Relaxed structures from a DFT study of interstitial H in amorphous In-Ga oxide (In:Ga = 3:1)

They can include metastable forms and reference structures, such as a clean host or a free molecule. Learned potentials proposed many of the starting structures, and made any amorphous part.

A periodic cell (Ga18HIn54O108, charge -1), relaxed in r2SCAN:
181
Lattice="13.272 0 0 0 13.272 0 0 0 13.272" pbc="T T T"
O 5.846 2.369 0.116
O 8.671 4.627 0.246
O 5.192 12.84 0.178
O 11.424 2.531 0.277
O 3.791 5.18 0.305
O 1.193 6.67 0.305
O 9.046 9.723 0.314
O 3.239 2.27 0.435
O 3.579 10.34 0.679
In 12.112 0.462 0.809
O 5.885 7.24 0.843
Ga 7.441 6.108 1.049
O 11.377 5.46 1.122
In 9.394 11.604 1.062
In 6.926 0.761 1.183
In 12.885 3.799 1.24
In 12.624 7.233 1.243
Ga 12.563 10.481 1.218
In 9.654 2.867 1.402
In 4.755 3.676 1.437
O 0.377 9.07 1.618
O 6.202 10.584 1.557
O 13.251 12.119 1.648
O 1.663 4.054 1.688
Ga 9.174 8.528 1.693
O 0.201 1.699 1.795
O 6.51 4.689 1.905
In 4.961 8.902 1.908
In 4.301 12.021 1.937
In 2.406 5.989 2.025
O 10.965 10.644 2.142
O 10.817 7.808 2.187
In 2.184 1.904 2.273
O 10.678 1.138 2.468
O 8.417 6.864 2.543
O 7.984 2.039 2.592
Ga 10.249 5.997 2.629
O 3.186 7.92 2.595
O 5.753 0.131 2.833
O 8.404 12.307 2.77
O 2.761 13.185 2.835
O 9.433 4.347 2.911
O 3.953 2.729 3.116
O 12.124 3.796 3.138
O 0.528 6.631 3.099
O 8.36 9.376 3.228
O 3.908 5.371 3.473
In 6.926 11.007 3.491
In 0.893 12.466 3.541
In 7.533 3.93 3.563
In 1.383 8.617 3.624
O 4.768 10.79 3.635
O 5.906 8.058 3.706
In 9.062 0.618 3.89
In 12.129 1.884 3.855
O 1.843 10.616 3.988
In 11.115 10.394 4.133
Ga 7.703 7.866 4.167
In 5.143 1.396 4.338
O 0.745 1.223 4.433
In 12.959 5.115 4.409
O 10.901 6.115 4.439
Ga 3.609 3.966 4.68
In 4.378 7.045 4.667
O 6.031 3.316 4.842
O 12.498 11.923 4.758
O 1.648 4.302 4.908
O 12.916 9.164 4.958
In 3.479 11.449 5.119
O 10.701 0.986 5.176
O 7.91 6.118 5.155
O 7.563 1.04 5.305
O 10.16 9.007 5.292
O 2.503 7.669 5.435
O 9.842 11.678 5.41
O 3.425 2.323 5.604
O 9.132 3.609 5.629
Ga 9.606 5.369 5.566
O 7.157 11.05 5.699
O 4.699 13.133 5.762
O 12.338 3.324 5.877
In 11.583 7.721 5.979
O 7.754 8.579 6.004
In 1.144 2.526 6.091
Ga 0.289 10.546 6.118
O 3.921 5.164 6.209
O 13.092 6.261 6.208
Ga 8.934 10.145 6.188
O 1.621 11.91 6.172
Ga 11.312 12.62 6.15
In 1.907 5.805 6.493
O 4.106 10.083 6.503
In 6.692 12.933 6.535
In 7.316 2.942 6.582
O 5.39 7.423 6.563
In 10.534 2.353 6.833
Ga 7.047 6.584 6.818
In 6.035 9.467 6.82
O 10.416 6.04 7.1
O 12.154 11.21 7.203
In 3.967 1.393 7.45
O 6.585 4.782 7.439
In 2.918 8.69 7.389
O 11.502 0.585 7.548
O 6.046 1.585 7.594
O 1.031 9.583 7.614
O 1.062 4.164 7.692
In 12.328 4.909 7.729
O 1.775 1.415 7.787
Ga 4.759 4.721 7.839
O 11.408 8.484 7.985
O 9.377 10.386 8
O 8.72 2.302 8.095
In 1.673 12.577 8.066
O 1.915 6.964 8.214
O 7.853 7.07 8.386
O 3.873 3.25 8.464
O 11.166 3.446 8.514
O 7.11 12.569 8.499
O 3.675 12.81 8.506
Ga 11.226 10.332 8.558
O 5.956 10.146 8.773
In 0.157 8.118 8.932
In 9.916 7.112 8.965
In 1.946 3.206 9.329
O 4.814 5.82 9.313
O 12.303 6.321 9.329
In 7.191 1.362 9.441
O 3.678 8.613 9.352
In 11.776 0.441 9.563
In 8.687 11.578 9.598
In 5.278 12.045 9.555
O 0.49 12.549 9.716
In 9.574 3.583 9.804
O 10.899 11.774 9.824
In 6.85 5.982 9.982
O 0.109 2.058 10.105
In 3.021 6.721 10.067
Ga 5.236 9.123 10.148
O 12.364 9.608 10.114
O 7.568 3.237 10.393
O 8.998 5.65 10.352
O 8.504 0.149 10.528
O 5.558 0.602 10.58
O 1.97 4.934 10.671
O 9.803 8.462 10.693
O 10.531 1.678 10.79
O 1.077 7.584 10.826
O 6.377 7.871 10.843
O 2.758 2.275 11.104
O 7.624 10.649 11.052
In 1.38 0.686 11.165
O 11.216 4.604 11.216
In 13.188 5.831 11.246
O 4.716 10.718 11.176
In 13.044 11.282 11.294
In 12.093 2.788 11.597
Ga 11.372 8.846 11.561
In 8.022 8.763 11.895
O 1.598 10.305 11.915
O 6.216 5.325 11.974
O 3.703 7.543 11.974
O 2.905 12.855 11.95
O 12.967 0.004 12.133
Ga 9.276 0.541 12.101
In 4.38 1.125 12.227
Ga 3.225 11.099 12.298
In 7.278 3.52 12.405
In 10.059 5.841 12.437
O 11.822 7.231 12.353
O 0.279 4.067 12.502
In 2.363 3.893 12.588
Ga 4.965 6.463 12.732
In 1.867 8.395 12.664
O 11.984 10.169 12.732
H 6.357 9.341 12.795
In 6.42 11.197 12.756
O 8.557 1.919 13.101
O 10.506 12.854 13.101
O 8.632 7.206 13.239
O 7.895 12.635 13.232

A periodic cell (Ga18HIn54O108, charge -1), relaxed in HSE06:
181
Lattice="13.272 0 0 0 13.272 0 0 0 13.272" pbc="T T T"
O 5.853 2.371 0.088
O 8.664 4.64 0.23
O 5.186 12.827 0.156
O 11.441 2.528 0.27
O 3.79 5.166 0.299
O 1.215 6.753 0.342
O 9.031 9.734 0.34
O 3.253 2.279 0.404
O 3.614 10.375 0.698
In 12.119 0.457 0.819
O 5.878 7.224 0.833
Ga 7.445 6.102 1.046
O 11.4 5.464 1.128
In 9.373 11.614 1.09
In 6.924 0.782 1.167
In 12.881 3.808 1.23
In 12.633 7.247 1.263
Ga 12.527 10.488 1.259
In 9.671 2.842 1.39
In 4.754 3.659 1.407
O 1.656 4.082 1.616
O 6.203 10.579 1.585
Ga 9.169 8.526 1.702
O 13.214 12.123 1.701
O 0.211 1.714 1.777
O 0.29 9.087 1.759
O 6.502 4.668 1.89
In 4.967 8.899 1.881
In 2.399 6.009 2.032
In 4.323 12.048 1.952
In 2.187 1.903 2.204
O 10.801 7.786 2.162
O 10.931 10.652 2.18
O 10.7 1.141 2.476
O 8.408 6.852 2.534
O 8.026 2.004 2.573
Ga 10.244 5.986 2.619
O 3.193 7.945 2.61
O 5.688 0.262 2.773
O 8.375 12.3 2.799
O 2.742 13.209 2.796
O 9.43 4.33 2.877
O 3.889 2.79 3.095
O 12.16 3.789 3.141
O 0.541 6.625 3.108
O 8.361 9.35 3.239
In 7.541 3.871 3.514
O 3.867 5.413 3.497
In 6.943 10.956 3.516
In 1.379 8.64 3.641
In 0.909 12.467 3.555
O 5.896 8.084 3.695
O 4.802 10.893 3.671
In 9.09 0.596 3.895
In 12.135 1.889 3.859
O 1.872 10.637 4.013
Ga 7.687 7.857 4.174
In 11.152 10.394 4.161
In 5.034 1.423 4.313
In 12.943 5.131 4.406
O 10.895 6.107 4.43
O 0.716 1.202 4.466
Ga 3.54 3.998 4.672
In 4.356 7.09 4.65
O 6.078 3.245 4.8
O 12.533 11.903 4.797
O 1.614 4.303 4.922
O 12.93 9.163 4.997
O 10.732 0.98 5.177
O 7.922 6.137 5.159
In 3.494 11.441 5.162
O 10.189 9.016 5.309
O 7.694 1.022 5.375
O 2.493 7.671 5.446
O 9.87 11.669 5.411
O 3.418 2.34 5.592
O 9.155 3.622 5.642
Ga 9.607 5.379 5.57
O 7.158 11.065 5.712
O 4.702 13.16 5.755
O 12.332 3.328 5.892
In 11.584 7.725 6.005
O 7.759 8.612 5.987
In 1.116 2.53 6.096
O 3.888 5.149 6.22
O 13.078 6.256 6.208
Ga 8.943 10.152 6.187
Ga 0.288 10.546 6.158
O 1.648 11.871 6.24
Ga 11.326 12.619 6.161
In 1.893 5.809 6.498
O 5.405 7.415 6.519
O 4.122 10.032 6.485
In 6.697 12.951 6.52
In 7.34 2.91 6.551
In 10.528 2.342 6.835
Ga 7.019 6.533 6.801
In 6.052 9.454 6.827
O 10.416 6.063 7.099
O 12.149 11.206 7.23
In 3.976 1.406 7.437
O 6.567 4.743 7.376
In 2.904 8.693 7.396
O 11.49 0.582 7.563
O 6.051 1.592 7.583
O 1.016 9.544 7.633
O 1.054 4.159 7.702
In 12.323 4.897 7.719
O 1.777 1.43 7.777
Ga 4.76 4.69 7.821
O 11.391 8.478 8.019
O 9.363 10.386 8.005
O 8.72 2.311 8.097
In 1.679 12.619 8.094
O 1.922 6.959 8.208
O 7.825 7.053 8.354
O 3.864 3.238 8.467
O 11.145 3.458 8.504
O 7.099 12.579 8.49
O 3.684 12.826 8.484
Ga 11.21 10.333 8.572
O 5.939 10.163 8.761
In 9.871 7.13 8.949
In 0.148 8.103 8.935
In 1.943 3.197 9.33
O 4.839 5.801 9.285
O 12.334 6.296 9.317
O 3.701 8.582 9.338
In 7.198 1.36 9.431
In 5.273 12.063 9.544
In 11.766 0.409 9.569
In 8.667 11.587 9.593
O 0.49 12.543 9.733
In 9.561 3.6 9.783
O 10.868 11.766 9.818
In 6.843 6.026 9.989
In 3.045 6.686 10.026
O 0.088 2.034 10.131
Ga 5.24 9.141 10.14
O 12.379 9.61 10.134
O 8.979 5.666 10.318
O 7.598 3.208 10.405
O 8.488 0.145 10.54
O 5.547 0.617 10.558
O 1.987 4.925 10.665
O 9.815 8.448 10.707
O 10.548 1.64 10.797
O 1.085 7.552 10.798
O 6.408 7.911 10.825
O 2.722 2.269 11.109
O 7.638 10.658 11.064
In 1.357 0.685 11.193
O 11.161 4.592 11.207
In 13.175 5.822 11.216
O 4.717 10.73 11.158
In 13.103 11.246 11.323
In 12.066 2.803 11.584
Ga 11.388 8.836 11.566
O 6.216 5.32 11.949
O 3.725 7.497 11.931
In 8.037 8.784 11.903
O 1.65 10.282 11.925
O 2.902 12.858 11.934
Ga 9.29 0.545 12.096
In 4.38 1.115 12.207
O 13.005 13.203 12.182
O 11.834 7.212 12.342
Ga 3.259 11.118 12.318
In 7.289 3.523 12.395
In 10.052 5.854 12.431
O 0.256 4.097 12.473
In 2.344 3.901 12.582
In 1.909 8.357 12.569
Ga 4.965 6.429 12.733
H 6.339 9.356 12.795
O 12.027 10.137 12.754
In 6.431 11.199 12.773
O 8.569 1.927 13.092
O 10.491 12.865 13.141
O 8.63 7.212 13.227
O 7.888 12.64 13.258

A periodic cell (Ga18HIn54O108, charge -1), relaxed in r2SCAN:
181
Lattice="13.272 0 0 0 13.272 0 0 0 13.272" pbc="T T T"
O 5.897 2.393 0.234
O 5.2 12.92 0.248
O 11.397 2.628 0.336
O 8.712 4.508 0.256
O 3.881 5.196 0.332
O 1.29 6.775 0.254
O 3.237 2.31 0.493
O 8.641 9.615 0.543
O 6.061 7.268 0.752
In 12.069 0.542 0.88
In 9.422 11.509 0.852
Ga 12.629 10.595 1.01
O 2.916 10.999 1.031
O 11.461 5.526 1.109
Ga 7.607 6.12 1.097
In 7.024 0.745 1.203
In 12.908 3.868 1.234
In 12.722 7.34 1.177
O 5.922 10.485 1.318
In 9.631 2.859 1.414
In 4.86 3.762 1.504
O 1.687 4.125 1.713
O 0.317 9.21 1.733
H 2.295 10.61 1.671
O 0.198 1.764 1.867
O 6.594 4.801 2.011
In 2.456 6.068 1.969
In 5.129 8.723 2.039
Ga 9.391 8.747 1.958
O 10.836 10.463 2.042
In 4.341 12.154 2.038
O 12.904 12.188 1.984
O 10.947 7.812 2.246
In 2.179 2.024 2.329
O 10.649 1.119 2.446
O 3.219 8.018 2.476
O 8.022 2.035 2.639
Ga 10.334 6.034 2.62
O 8.532 6.982 2.576
O 8.386 12.326 2.581
O 5.854 0.115 2.907
O 9.476 4.405 2.903
O 2.82 0.082 2.964
O 3.997 2.795 3.127
O 12.157 3.867 3.148
O 0.611 6.699 3.078
O 8.318 9.457 3.368
In 6.958 11.081 3.45
O 3.917 5.424 3.481
In 7.609 3.937 3.63
In 1.431 8.67 3.628
O 4.892 10.788 3.643
In 0.958 12.55 3.619
In 12.127 1.933 3.795
O 5.968 7.947 3.788
O 2.025 10.692 3.816
In 9.064 0.51 3.911
In 11.3 10.49 4.013
Ga 7.776 7.847 4.234
In 5.098 1.398 4.351
In 13.007 5.205 4.389
O 10.945 6.159 4.449
O 0.702 1.273 4.496
Ga 3.592 3.993 4.673
O 6.091 3.247 4.849
In 4.455 6.961 4.801
O 12.595 11.929 4.835
O 1.667 4.352 4.917
O 13.035 9.205 4.981
O 10.72 1.032 5.117
O 7.955 6.069 5.166
O 10.315 9.145 5.213
In 3.549 11.379 5.161
O 9.9 11.768 5.265
O 7.59 0.898 5.381
O 2.6 7.744 5.445
Ga 9.673 5.349 5.543
O 3.431 2.348 5.59
O 9.135 3.602 5.602
O 7.213 11.055 5.714
O 4.643 13.126 5.769
O 12.327 3.449 5.886
In 11.605 7.775 5.981
O 7.947 8.566 6.011
In 1.095 2.601 6.099
Ga 9.019 10.214 6.088
Ga 11.351 12.659 6.106
O 3.951 5.164 6.224
O 13.137 6.333 6.205
Ga 0.28 10.546 6.199
O 1.667 11.843 6.177
In 1.932 5.86 6.509
In 7.347 2.808 6.573
O 5.532 7.365 6.59
O 4.291 10.111 6.601
In 6.579 12.855 6.622
In 10.544 2.378 6.766
Ga 7.112 6.42 6.858
In 6.21 9.377 6.851
O 10.468 6.042 7.075
O 12.178 11.28 7.266
O 11.696 0.677 7.403
In 3.895 1.357 7.42
O 6.612 4.65 7.407
In 2.984 8.77 7.423
O 5.998 1.544 7.61
O 1.712 1.437 7.723
O 1.096 4.223 7.702
In 12.346 4.908 7.703
O 1.082 9.627 7.678
Ga 4.801 4.63 7.843
O 9.4 10.595 7.928
O 11.402 8.556 7.976
In 1.414 12.634 8.042
O 8.746 2.16 8.06
O 1.996 7.038 8.199
O 7.927 6.923 8.403
O 3.848 3.205 8.466
O 11.151 3.432 8.467
O 3.435 12.825 8.509
Ga 11.195 10.422 8.618
O 6.54 12.427 8.646
O 6.642 9.737 8.817
In 0.144 8.186 8.941
In 10 7.006 8.974
In 1.927 3.183 9.346
O 4.921 5.771 9.277
O 12.313 6.348 9.296
O 3.936 8.618 9.295
In 11.791 0.616 9.413
In 7.111 1.237 9.445
In 8.12 11.244 9.477
In 9.575 3.475 9.777
O 10.908 11.933 9.831
O 0.339 12.61 9.781
O 0.135 2.121 10.002
In 6.932 5.935 10.031
In 3.138 6.694 9.974
In 4.696 12.239 9.953
Ga 5.506 9.089 10.118
O 12.345 9.694 10.144
O 7.582 3.084 10.377
O 9.059 5.511 10.361
O 8.409 13.178 10.399
O 9.858 8.358 10.627
O 5.468 0.727 10.726
O 10.473 1.656 10.745
O 2.042 4.923 10.653
O 1.158 7.578 10.726
In 1.365 0.606 11.149
O 6.471 7.801 11.055
O 2.732 2.204 11.161
O 11.347 4.519 11.171
In 13.268 5.795 11.199
O 5.019 10.605 11.163
O 7.801 10.486 11.361
Ga 11.437 8.757 11.495
In 12.18 11.652 11.455
In 12.162 2.668 11.651
O 2.919 12.546 11.664
Ga 9.25 0.458 11.922
O 6.252 5.187 11.93
O 3.822 7.366 11.86
In 8.219 8.581 11.98
O 12.869 0.629 12.186
O 11.94 7.176 12.297
In 4.328 1.179 12.374
In 7.327 3.423 12.383
In 10.197 5.668 12.448
In 2.087 8.413 12.446
O 0.341 4.059 12.507
Ga 2.254 10.999 12.518
In 2.412 3.924 12.601
Ga 5.113 6.418 12.683
In 6.363 11.279 12.689
O 11.449 10.073 12.784
O 0.453 11.349 12.803
O 10.604 12.749 12.875
O 8.602 1.802 13.057
O 8.796 7.014 13.174
O 7.914 12.615 13.159

A periodic cell (Ga18HIn54O108, charge -1), relaxed in HSE06:
181
Lattice="13.272 0 0 0 13.272 0 0 0 13.272" pbc="T T T"
O 5.893 2.365 0.184
O 8.685 4.525 0.222
O 5.223 12.895 0.23
O 11.411 2.635 0.338
O 3.867 5.156 0.317
O 1.269 6.835 0.283
O 3.246 2.282 0.474
O 8.641 9.645 0.512
O 6.054 7.181 0.762
In 12.113 0.541 0.891
In 9.452 11.499 0.914
Ga 12.683 10.654 1.043
O 11.459 5.544 1.122
Ga 7.585 6.008 1.082
O 2.883 11.117 1.071
In 7.019 0.744 1.178
In 12.898 3.895 1.229
In 12.692 7.379 1.199
O 5.878 10.421 1.298
In 9.645 2.821 1.383
In 4.839 3.699 1.45
O 1.68 4.146 1.646
H 2.306 10.693 1.72
Ga 9.208 8.515 1.806
O 0.287 9.224 1.79
O 0.199 1.821 1.867
O 13.13 12.275 1.928
O 6.572 4.689 2
In 2.426 6.082 1.97
In 5.134 8.649 2.009
O 10.998 10.685 2.044
In 4.383 12.174 2.05
O 10.862 7.828 2.206
In 2.169 2.018 2.281
O 10.689 1.087 2.434
O 3.205 8.035 2.446
O 8.086 1.963 2.601
Ga 10.326 5.997 2.627
O 8.472 6.866 2.579
O 8.368 12.265 2.637
O 5.809 0.248 2.85
O 9.463 4.355 2.858
O 2.884 0.141 3.046
O 3.913 2.878 3.109
O 0.593 6.712 3.088
O 12.172 3.878 3.153
O 8.304 9.352 3.287
O 3.855 5.487 3.515
In 6.995 10.98 3.481
In 7.618 3.811 3.588
In 1.432 8.686 3.631
O 4.941 10.882 3.667
In 0.998 12.565 3.664
In 12.131 1.944 3.783
O 5.943 7.96 3.801
O 2.058 10.702 3.845
In 9.103 0.461 3.91
In 11.302 10.441 4.011
In 4.908 1.397 4.293
Ga 7.755 7.824 4.259
In 12.989 5.221 4.396
O 10.925 6.149 4.442
O 0.674 1.269 4.522
Ga 3.523 4.04 4.668
O 6.118 3.133 4.804
In 4.434 6.984 4.831
O 12.612 11.895 4.83
O 1.627 4.369 4.94
O 13.042 9.194 4.996
O 10.756 1.028 5.102
O 7.963 6.104 5.202
O 10.322 9.139 5.234
In 3.574 11.381 5.181
O 9.925 11.745 5.263
O 7.769 0.881 5.466
O 2.589 7.755 5.466
O 3.408 2.384 5.587
O 9.132 3.616 5.599
Ga 9.662 5.36 5.56
O 7.222 11.068 5.719
O 4.644 13.148 5.769
O 12.316 3.451 5.903
In 11.605 7.779 6.007
O 7.941 8.617 5.997
In 1.065 2.612 6.107
Ga 9.038 10.227 6.115
Ga 11.371 12.652 6.089
O 3.919 5.178 6.237
O 13.119 6.331 6.211
Ga 0.279 10.543 6.211
O 1.683 11.822 6.212
In 7.348 2.789 6.547
In 1.909 5.873 6.528
O 5.544 7.373 6.585
O 4.291 10.083 6.593
In 6.599 12.894 6.574
In 10.517 2.362 6.762
Ga 7.086 6.39 6.869
In 6.215 9.384 6.855
O 10.47 6.062 7.079
O 12.172 11.27 7.263
O 11.629 0.66 7.417
In 3.906 1.39 7.415
O 6.576 4.627 7.357
In 2.973 8.775 7.443
O 6 1.551 7.603
O 1.724 1.45 7.707
O 1.082 4.228 7.712
In 12.336 4.902 7.704
O 1.069 9.597 7.684
Ga 4.786 4.632 7.843
O 11.399 8.541 7.996
O 9.41 10.587 7.957
In 1.463 12.661 8.047
O 8.732 2.191 8.066
O 2.004 7.037 8.215
O 11.115 3.456 8.441
O 7.918 6.902 8.398
O 3.829 3.216 8.468
O 3.471 12.857 8.51
Ga 11.213 10.421 8.628
O 6.589 12.451 8.599
O 6.622 9.771 8.809
In 9.986 7.008 8.973
In 0.144 8.178 8.961
O 4.929 5.769 9.279
O 12.332 6.332 9.307
O 3.945 8.61 9.299
In 11.81 0.602 9.412
In 7.148 1.254 9.425
In 1.917 3.194 9.352
In 8.12 11.257 9.472
In 9.595 3.491 9.797
O 10.94 11.932 9.847
O 0.363 12.634 9.755
In 4.788 12.259 9.887
O 0.127 2.131 10.004
In 6.927 5.966 10.043
In 3.144 6.694 9.982
Ga 5.507 9.114 10.119
O 12.339 9.679 10.144
O 7.615 3.082 10.377
O 9.047 5.543 10.373
O 8.4 13.173 10.416
O 9.867 8.333 10.642
O 5.478 0.749 10.695
O 10.491 1.639 10.733
O 2.043 4.928 10.66
O 1.164 7.585 10.743
O 6.491 7.829 11.043
In 1.351 0.611 11.148
O 5.038 10.652 11.134
O 2.71 2.209 11.165
O 11.29 4.495 11.188
In 13.269 5.804 11.201
O 7.786 10.482 11.34
Ga 11.446 8.75 11.505
In 12.146 11.639 11.49
In 12.152 2.665 11.65
O 2.902 12.594 11.71
Ga 9.269 0.44 11.928
O 6.266 5.191 11.929
O 3.825 7.351 11.867
In 8.233 8.588 11.957
O 12.875 0.641 12.194
In 4.311 1.125 12.343
O 11.931 7.157 12.296
In 7.319 3.403 12.36
In 10.187 5.696 12.45
O 0.317 4.082 12.488
In 2.104 8.429 12.452
In 2.385 3.904 12.598
Ga 2.266 11.035 12.553
Ga 5.082 6.365 12.693
In 6.384 11.261 12.704
O 11.466 10.048 12.796
O 0.445 11.319 12.77
O 10.616 12.742 12.894
O 8.607 1.8 13.035
O 7.94 12.589 13.205
O 8.819 7.073 13.26
